Relaxed structures from a DFT study of one Kr atom in organosilicate glass (SiCOH) with two methyl groups to three Si (modelled as Si27C18O45H54)

They can include metastable forms, forms that only their symmetry keeps from distorting, and reference structures, such as a clean host or a free molecule. Many lattices were held, and may come from another functional. Learned potentials proposed many of the starting structures, and made any amorphous part.

A cell of the film with one added Kr (18 C, 54 H, 1 Kr, 45 O and 27 Si atoms), relaxed in r2SCAN+rVV10:
145
Lattice="12.0639 -0.3809 0.3076 -0.384 12.4813 -0.1706 0.303 -0.1637 11.7878" pbc="T T T"
H 4.859 11.092 0.076
O 5.404 1.676 0.155
Si 6.655 0.649 0.278
H 10.922 2.466 0.261
C 11.897 2.958 0.277
H 6.574 10.707 0.301
Si 3.931 2.322 0.352
H 0.518 2.685 0.522
C 5.782 11.417 0.563
Si 7.446 5.098 0.664
O 8.904 8.971 0.664
O 11.645 11.832 0.659
O 2.275 7.988 0.81
O 2.903 1.175 0.877
O 0.306 9.718 0.86
Si 11.802 4.624 1.045
O 1.249 5.566 0.958
O 8.318 3.773 1.07
O 8.201 6.459 1.076
O 7.696 1.19 1.407
O 6.082 5.029 1.527
Si 0.086 11.186 1.503
O 3.996 3.414 1.551
H 5.635 11.34 1.645
O 3.718 6.032 1.728
Si 2.227 6.628 1.675
Si 8.627 7.841 1.813
Si 8.252 2.519 2.096
Si 4.628 4.768 2.135
O 1.496 11.714 2.109
H 10.974 7.338 2.29
Si 2.567 0.705 2.405
O 11.069 4.589 2.497
O 9.76 2.291 2.679
O 7.36 8.41 2.685
C 10.089 7.579 2.882
O 1.476 1.733 3.049
O 11.053 10.743 2.98
H 4.798 1.421 3.171
O 1.707 6.906 3.179
H 4.206 12.147 3.188
C 4.088 0.634 3.446
O 7.312 2.868 3.382
H 10.315 8.485 3.446
Si 10.498 3.491 3.525
H 9.924 6.762 3.589
O 4.691 4.593 3.748
H 8.304 10.592 3.916
H 8.82 -0.136 3.986
O 5.97 6.791 4.23
Si 6.79 8.182 4.174
O 3.161 8.821 4.303
Si 0.544 1.953 4.367
O 11.68 2.883 4.42
Si 10.568 11.33 4.42
C 8.739 11.47 4.4
H 3.84 0.788 4.5
O 9.34 4.153 4.471
Si 1.909 7.796 4.501
O 5.753 9.369 4.575
Si 7.891 3.443 4.804
O 0.555 8.612 4.766
O 11.642 0.29 4.879
Si 5.537 5.383 4.879
O 8.026 8.123 5.198
O 6.838 4.548 5.346
Si 4.314 9.346 5.34
H 8.32 11.548 5.407
H 2.966 11.374 5.532
O 11.101 10.327 5.579
H 2.268 3.055 5.716
O 2.27 6.852 5.788
H 4.672 11.745 5.82
H 7.363 1.306 5.882
H 9.101 1.631 5.936
C 1.543 2.251 5.881
C 8.111 2.09 6.027
C 3.884 11.011 6.006
H 2.088 1.353 6.191
O 4.609 5.622 6.179
Si 11.634 8.918 6.168
O 10.374 7.915 6.39
Si 8.774 8.055 6.635
O 4.368 8.242 6.56
H 0.893 2.547 6.712
Si 3.614 6.793 6.727
H 8.003 2.471 7.044
H 3.714 10.958 7.085
H 8.492 5.691 7.189
Kr 4.885 2.206 7.319
H 1.259 10.341 7.291
O 8.505 9.484 7.363
C 0.485 9.578 7.433
C 8.189 6.639 7.643
H 7.098 6.626 7.743
H 0.977 8.659 7.771
H 5.924 11.211 7.899
H 11.993 6.157 8.202
H 5.656 9.535 8.402
H 10.565 1.867 8.532
C 3.254 6.437 8.488
H 11.89 9.534 8.546
H 2.894 5.41 8.604
H 8.626 6.702 8.644
Si 7.995 10.233 8.7
C 6.174 10.465 8.66
O 8.766 11.678 8.738
H 8.939 2.529 8.773
H 12.274 -0.363 8.853
H 10.847 4.987 8.854
H 0.51 5.173 8.865
H 2.511 7.111 8.922
C 11.773 5.532 9.073
H 4.177 6.528 9.072
C 9.761 2.004 9.263
H 1.251 12.101 9.352
C 0.666 0.127 9.535
H 5.79 10.826 9.616
H 0.852 1.191 9.712
H 2.18 10.151 9.725
H 3.273 2.204 9.87
Si 9.207 0.411 9.999
O 8.41 9.336 10.003
H 10.133 2.655 10.062
H 4.423 3.529 10.115
H 8.365 4.914 10.086
H 6.795 5.693 10.314
H 6.934 3.918 10.384
O 10.257 7.478 10.425
H 3.633 9.404 10.399
O 7.719 0.564 10.63
C 3.632 2.942 10.593
C 7.426 4.862 10.646
Si 11.554 6.509 10.617
O 0.786 7.812 10.649
H 0.495 3.252 10.725
C 2.689 9.895 10.659
O 10.847 10.02 10.716
H 2.81 3.623 10.834
Si 9.68 8.912 10.913
Si 11.233 11.581 10.993
O 10.241 -0.027 11.189
H 2.92 10.823 11.192
Si 1.638 8.761 11.661
O 11.298 5.505 11.876

A cell of the film with one added Kr (18 C, 54 H, 1 Kr, 45 O and 27 Si atoms), relaxed in r2SCAN+rVV10:
145
Lattice="12.0639 -0.3809 0.3076 -0.384 12.4813 -0.1706 0.303 -0.1637 11.7878" pbc="T T T"
Si 1.253 8.847 0.034
C 5.559 11.526 0.001
Si 3.971 2.453 0.214
O 10.796 5.669 0.227
C 11.631 2.953 0.313
H 6.418 10.903 0.276
H 0.162 2.609 0.575
Si 7.38 5.35 0.711
O 3.039 1.245 0.777
O 8.967 9.006 0.82
H 4.855 11.51 0.838
O 11.418 11.847 0.846
O 8.033 3.852 0.873
O 0.257 9.773 0.93
O 7.305 1.287 1.128
O 2.057 7.874 1.053
Si 11.505 4.564 1.188
O 0.935 5.476 1.218
O 8.343 6.479 1.326
O 4.445 3.313 1.519
O 6.028 5.418 1.599
O 3.478 5.761 1.597
Si 0.087 11.235 1.595
Si 2.052 6.459 1.819
Si 7.929 2.564 1.852
Si 8.746 7.896 1.997
O 1.558 11.803 1.967
Si 4.651 4.795 2.123
Si 2.693 0.754 2.291
O 9.405 2.166 2.421
H 11.096 7.382 2.393
O 10.705 4.427 2.611
O 1.672 1.852 2.935
O 7.484 8.455 2.876
C 10.241 7.643 3.022
H 4.328 12.106 3.008
O 7.027 2.956 3.149
H 4.891 1.394 3.184
O 11.271 10.77 3.246
C 4.189 0.571 3.349
O 1.779 6.683 3.396
Si 10.211 3.137 3.461
H 10.509 8.544 3.574
O 4.638 4.745 3.745
H 10.091 6.825 3.732
O 11.443 2.375 4.125
H 9.401 0.117 4.207
Si 0.755 2.027 4.269
O 3.379 8.583 4.35
H 3.891 0.596 4.402
O 6.159 6.779 4.429
Si 6.934 8.193 4.363
O 9.136 3.529 4.627
Si 2.047 7.684 4.622
Si 7.542 3.131 4.694
Si 11.025 11.407 4.727
O 0.382 0.546 4.836
O 0.795 8.664 4.829
O 5.877 9.355 4.784
Si 5.547 5.38 4.929
H 8.609 11.08 4.859
C 9.283 11.944 4.872
H 7.392 0.709 4.997
H 1.93 3.992 5.131
O 6.744 4.381 5.338
O 8.187 8.2 5.367
Si 4.394 9.258 5.449
C 1.618 3.027 5.545
C 7.139 1.583 5.601
H 2.853 11.169 5.568
H 4.537 11.697 5.733
H 6.055 1.572 5.763
H 2.515 2.517 5.914
O 11.349 10.293 5.85
H 9.507 -0.003 5.984
O 2.301 6.817 5.983
C 3.822 10.918 6.012
O 4.638 5.599 6.244
Si 11.856 8.825 6.297
H 0.962 3.224 6.4
O 10.616 7.774 6.35
H 7.623 1.482 6.574
Si 9.035 7.869 6.709
O 4.419 8.204 6.713
H 8.75 5.445 6.848
Si 3.675 6.751 6.875
H 3.718 10.935 7.101
H 6.345 10.573 7.227
C 8.484 6.3 7.477
H 7.402 6.272 7.643
C 0.638 9.347 7.617
H 1.429 10.104 7.561
O 8.888 9.149 7.686
H 1.093 8.403 7.928
H 9.292 2.131 8.076
Kr 5.769 3.101 8.308
H 11.856 6.106 8.347
C 6.373 10.337 8.297
H 8.978 6.193 8.445
H -0.064 9.657 8.399
H 10.948 1.668 8.504
H 5.76 9.447 8.459
C 3.347 6.365 8.634
H 0.507 -0.107 8.742
H 2.948 5.35 8.729
Si 8.137 10.103 8.741
O 8.897 11.549 8.683
H 5.928 11.182 8.828
C 9.946 1.849 8.907
H 10.863 4.828 9.049
H 0.536 5.238 9.053
H 2.632 7.056 9.089
C 11.714 5.49 9.24
H 4.279 6.411 9.207
H 10.004 2.703 9.591
C 0.82 0.056 9.78
Si 9.305 0.383 9.815
H 1.383 12.014 9.767
H 1.007 1.125 9.923
H 2.306 9.963 9.875
H 3.006 2.813 9.953
H 8.17 5.14 10.101
O 8.326 9.417 10.218
O 7.791 0.673 10.324
H 6.453 4.902 10.411
H 4.014 4.173 10.475
H 7.155 6.531 10.512
O 10.165 7.498 10.515
H 3.648 9.087 10.627
C 7.333 5.471 10.723
H 0.35 3.312 10.818
C 3.367 3.365 10.826
Si 11.426 6.491 10.758
O 0.671 7.762 10.817
C 2.748 9.676 10.834
O 10.812 10.036 10.786
H 5.372 10.895 10.933
Si 9.642 8.944 11.044
O 10.247 0.034 11.107
Si 11.2 11.592 11.096
O 5.579 1.624 11.299
H 2.518 3.824 11.339
H 3.053 10.583 11.365
Si 6.801 0.594 11.609
H 10.952 2.344 11.932

A cell of the film with one added Kr (18 C, 54 H, 1 Kr, 45 O and 27 Si atoms), relaxed in r2SCAN+rVV10:
145
Lattice="12.0639 -0.3809 0.3076 -0.384 12.4813 -0.1706 0.303 -0.1637 11.7878" pbc="T T T"
H 4.86 11.106 0.204
O 5.439 1.7 0.305
H 10.975 2.483 0.296
C 11.95 2.977 0.308
Si 6.674 0.651 0.377
Si 3.946 2.328 0.383
H 6.578 10.709 0.396
H 0.571 2.711 0.56
Si 7.455 5.09 0.66
O 8.905 8.964 0.654
C 5.795 11.425 0.673
O 11.661 11.843 0.663
O 2.306 8.032 0.827
O 2.904 1.191 0.904
O 0.313 9.734 0.89
O 1.297 5.601 0.959
O 8.327 3.771 1.083
Si 11.852 4.65 1.059
O 8.201 6.452 1.086
O 7.757 1.181 1.472
O 3.927 3.477 1.528
O 6.071 5.009 1.492
Si 0.09 11.207 1.522
Si 2.25 6.674 1.695
O 3.744 6.093 1.788
Si 8.621 7.844 1.81
H 5.669 11.346 1.757
Si 8.289 2.535 2.132
Si 4.625 4.789 2.134
O 1.492 11.741 2.141
H 10.966 7.355 2.318
Si 2.556 0.734 2.433
O 11.125 4.626 2.515
O 9.803 2.337 2.707
O 7.345 8.421 2.663
C 10.072 7.601 2.896
O 11.045 10.774 2.988
O 1.458 1.761 3.066
H 4.776 1.48 3.199
O 1.688 6.951 3.185
H 4.206 12.207 3.227
O 7.35 2.894 3.416
H 10.287 8.518 3.446
C 4.075 0.687 3.48
Si 10.532 3.546 3.547
H 9.904 6.795 3.615
O 4.725 4.576 3.741
H 8.292 10.607 3.925
H 8.802 -0.123 3.957
Si 6.762 8.204 4.147
O 5.95 6.808 4.206
O 3.111 8.879 4.323
Si 0.535 1.98 4.392
Si 10.55 11.363 4.425
C 8.721 11.498 4.391
H 3.828 0.847 4.532
O 11.693 2.93 4.468
O 9.364 4.228 4.467
Si 1.878 7.83 4.517
O 5.717 9.393 4.521
Si 7.929 3.5 4.825
O 0.506 8.613 4.791
O 11.615 0.327 4.886
Si 5.542 5.399 4.87
O 7.987 8.16 5.187
Si 4.301 9.377 5.328
O 6.859 4.596 5.352
H 8.297 11.595 5.395
H 3.005 11.434 5.546
O 11.083 10.362 5.586
H 2.262 3.054 5.759
O 2.264 6.881 5.794
H 9.193 1.728 5.945
C 1.539 2.245 5.909
H 4.714 11.756 5.871
H 7.461 1.374 5.963
C 3.905 11.037 6.025
C 8.2 2.173 6.066
H 2.087 1.343 6.2
O 4.6 5.635 6.16
Si 11.596 8.949 6.183
O 10.319 7.969 6.415
O 4.385 8.258 6.532
Si 8.715 8.107 6.634
H 0.89 2.523 6.747
Si 3.62 6.816 6.714
H 8.127 2.571 7.079
H 3.715 10.961 7.099
Kr 4.916 2.27 7.229
H 8.422 5.747 7.213
O 8.421 9.541 7.346
H 1.239 10.364 7.287
C 0.461 9.608 7.441
H 7.029 6.696 7.746
C 8.121 6.702 7.654
H 0.95 8.687 7.777
H 5.835 11.227 8.063
H 12.046 6.166 8.213
H 10.441 1.869 8.503
C 3.285 6.478 8.483
H 5.623 9.521 8.487
H 2.929 5.452 8.618
H 11.877 9.571 8.559
H 8.552 6.774 8.657
Si 7.959 10.245 8.726
C 6.134 10.448 8.77
O 8.719 11.693 8.781
H 12.231 -0.32 8.863
H 8.87 2.574 8.925
H 10.9 4.996 8.865
H 0.564 5.189 8.884
H 2.547 7.157 8.919
C 11.824 5.544 9.085
H 4.216 6.58 9.051
C 9.72 2.011 9.315
H 1.225 12.131 9.331
C 0.641 0.155 9.539
H 0.83 1.217 9.728
H 3.47 2.062 9.84
H 2.156 10.217 9.762
H 5.789 10.749 9.761
O 8.434 9.316 9.985
Si 9.177 0.414 10.053
H 10.191 2.627 10.089
H 4.512 3.469 10.114
H 8.404 4.916 10.088
H 6.824 5.678 10.301
H 6.978 3.906 10.374
O 10.287 7.479 10.427
H 3.621 9.459 10.396
C 3.723 2.851 10.553
C 7.461 4.854 10.638
Si 11.591 6.522 10.628
O 7.697 0.555 10.707
H 2.841 3.484 10.694
O 0.813 7.838 10.667
C 2.684 9.946 10.682
O 10.857 10.025 10.727
H 0.548 3.262 10.755
Si 9.697 8.908 10.91
Si 11.231 11.59 11.007
O 10.229 -0.034 11.222
H 2.925 10.866 11.226
Si 1.652 8.794 11.683
O 11.335 5.517 11.885

A cell of the film with one added Kr (18 C, 54 H, 1 Kr, 45 O and 27 Si atoms), relaxed in r2SCAN+rVV10:
145
Lattice="12.0639 -0.3809 0.3076 -0.384 12.4813 -0.1706 0.303 -0.1637 11.7878" pbc="T T T"
H 4.979 11.072 0.182
Si 6.753 0.645 0.317
O 5.482 1.646 0.293
Si 3.963 2.211 0.277
H 10.927 2.455 0.276
C 11.896 2.958 0.333
H 6.711 10.7 0.284
H 0.507 2.688 0.592
Si 7.506 5.043 0.628
O 8.85 8.955 0.576
C 5.933 11.402 0.605
O 11.64 11.797 0.628
O 2.945 1.066 0.828
O 2.257 8.026 0.832
O 0.228 9.684 0.898
O 1.219 5.598 0.954
Si 11.779 4.622 1.107
O 8.083 6.472 1.098
O 8.402 3.809 1.219
O 6.025 4.887 1.257
O 7.829 1.194 1.408
O 3.856 3.42 1.356
Si 0.045 11.174 1.506
O 3.72 6.032 1.616
Si 2.231 6.638 1.653
H 5.865 11.311 1.694
Si 8.541 7.879 1.767
Si 4.593 4.721 1.946
O 1.47 11.673 2.099
Si 8.347 2.497 2.167
H 10.872 7.347 2.296
Si 2.604 0.633 2.366
O 11.101 4.579 2.589
O 7.286 8.532 2.601
O 9.856 2.255 2.736
C 9.98 7.617 2.865
O 1.565 1.712 3.016
O 11.007 10.804 2.983
H 4.851 1.302 3.125
H 4.244 12.026 3.088
O 1.773 6.877 3.18
C 4.136 0.514 3.385
H 10.211 8.532 3.414
O 7.4 2.774 3.464
Si 10.577 3.443 3.609
O 4.736 4.545 3.557
H 9.788 6.819 3.587
O 5.745 6.909 3.979
Si 6.631 8.264 4.048
H 8.923 0.036 4.096
H 8.273 10.791 4.196
H 3.904 0.636 4.446
Si 0.699 1.938 4.38
O 2.998 8.915 4.365
O 11.794 2.843 4.461
Si 1.842 7.776 4.509
O 5.612 9.463 4.467
Si 10.631 11.371 4.466
O 9.422 4.038 4.601
Si 5.505 5.461 4.649
C 8.822 11.667 4.555
O 0.405 8.447 4.743
Si 7.876 3.53 4.837
O 11.851 0.245 4.96
O 6.928 4.824 5.055
O 7.808 8.1 5.133
Si 4.229 9.385 5.334
H 2.48 3.097 5.602
O 11.104 10.274 5.561
H 2.93 11.425 5.646
H 8.505 11.857 5.585
C 1.775 2.291 5.832
O 2.247 6.846 5.79
O 4.6 5.606 5.981
H 4.641 11.735 5.994
H 2.346 1.411 6.145
Si 11.515 8.82 6.132
C 3.83 11.011 6.111
H 6.745 1.867 6.196
C 7.69 2.415 6.285
O 10.178 7.912 6.308
H 8.499 1.683 6.361
O 4.388 8.213 6.482
Si 3.644 6.756 6.64
Si 8.581 8.082 6.559
H 1.164 2.611 6.683
H 7.648 2.997 7.21
H 8.241 5.745 7.208
O 8.333 9.54 7.244
H 3.635 10.884 7.179
H 1.177 10.145 7.261
C 0.367 9.42 7.408
C 7.987 6.719 7.635
H 6.899 6.755 7.765
H 0.815 8.484 7.755
H 5.82 11.275 8.083
H 12.063 6.025 8.276
C 3.36 6.327 8.398
H 0.221 -0.035 8.511
H 9.141 2.401 8.541
H 2.931 5.323 8.474
H 11.79 9.418 8.516
H 5.585 9.559 8.453
H 8.456 6.798 8.62
Si 7.938 10.235 8.649
H 10.783 1.755 8.667
O 8.712 11.676 8.692
C 6.118 10.466 8.756
H 10.912 4.854 8.919
H 4.311 6.321 8.942
H 2.685 7.026 8.9
H 0.564 5.089 9.006
C 9.857 1.94 9.222
C 11.816 5.426 9.157
H 1.267 12.114 9.335
C 0.663 0.099 9.505
H 0.809 1.172 9.673
H 3.765 1.741 9.677
H 1.979 10.217 9.783
H 5.799 10.737 9.764
O 8.461 9.295 9.877
Si 9.215 0.389 9.97
H 10.076 2.66 10.018
H 4.545 3.302 9.984
H 8.744 4.837 10.147
H 7.072 5.404 10.12
H 7.419 3.676 10.34
H 3.474 9.434 10.299
C 3.808 2.589 10.369
H 2.83 3.081 10.372
O 10.25 7.418 10.399
O 7.747 0.605 10.633
C 7.754 4.691 10.589
Si 11.537 6.451 10.661
O 0.759 7.766 10.693
C 2.564 9.924 10.66
O 10.873 9.962 10.682
H 0.528 3.272 10.794
Si 9.684 8.87 10.843
Si 11.238 11.531 10.959
O 10.232 -0.102 11.151
Kr 5.711 7.782 11.236
H 2.853 10.83 11.204
Si 1.577 8.759 11.688
O 11.235 5.487 11.946
